Relaxed point defects in Hf2Bi (I4/mmm)

Each is one defect in a periodic cell, named by the atoms that it adds and removes. Nearby atoms may have rearranged, and its site needn't be the most stable one. Unless it was free, the lattice is the bulk crystal's, which may come from another functional.

One interstitial O atom (Bi16Hf32O, net moment 6 μB), relaxed in r2SCAN with the lattice free:
49
Lattice="7.5187 7.5187 0 -7.5187 0 -9.7522 -15.0375 15.0375 -19.5043" pbc="T T T"
Hf -18.814 15.017 -25.979
Hf -15.05 18.798 -25.974
Bi -16.923 16.889 -24.376
Bi -13.169 16.91 -24.353
Bi -13.158 20.644 -24.353
Hf -15.04 15.017 -22.769
Hf -11.287 18.796 -22.757
Hf -13.145 13.135 -21.11
Hf -13.145 16.9 -21.11
Hf -9.404 16.9 -21.097
Hf -9.404 20.658 -21.1
Bi -14.994 15.017 -19.592
Bi -15.031 11.253 -19.513
Bi -11.276 15.017 -19.49
Bi -7.533 15.017 -19.49
Bi -11.297 18.771 -19.513
Hf -13.142 9.371 -17.892
Hf -13.185 13.145 -17.892
Hf -9.404 13.126 -17.887
Hf -9.404 16.909 -17.887
Hf -11.334 7.498 -16.175
Hf -11.277 11.237 -16.222
Hf -7.532 11.237 -16.222
Hf -7.513 15.017 -16.227
Bi -5.64 9.391 -14.601
Bi -9.404 13.146 -14.624
Bi -5.65 13.125 -14.601
Bi -9.404 5.569 -14.522
Bi -9.404 9.428 -14.522
Hf -7.526 7.498 -13.014
Hf -3.768 11.239 -13.004
Hf -7.522 11.277 -13.004
Hf -3.764 15.017 -13.014
Hf -5.664 5.616 -11.358
Hf -5.664 9.381 -11.358
Hf -1.885 9.377 -11.348
Hf -1.885 13.134 -11.345
Bi -7.512 3.744 -9.761
Bi -3.815 7.498 -9.84
Bi -3.778 11.263 -9.761
Hf -1.885 5.569 -8.187
Hf -1.885 9.428 -8.187
Hf -5.666 1.852 -8.14
Hf -5.624 5.626 -8.14
O -1.885 7.498 -7.305
Hf -3.758 3.76 -6.47
Hf 0.044 7.498 -6.423
Hf -0.003 3.72 -3.252
Hf 3.75 7.498 -3.265
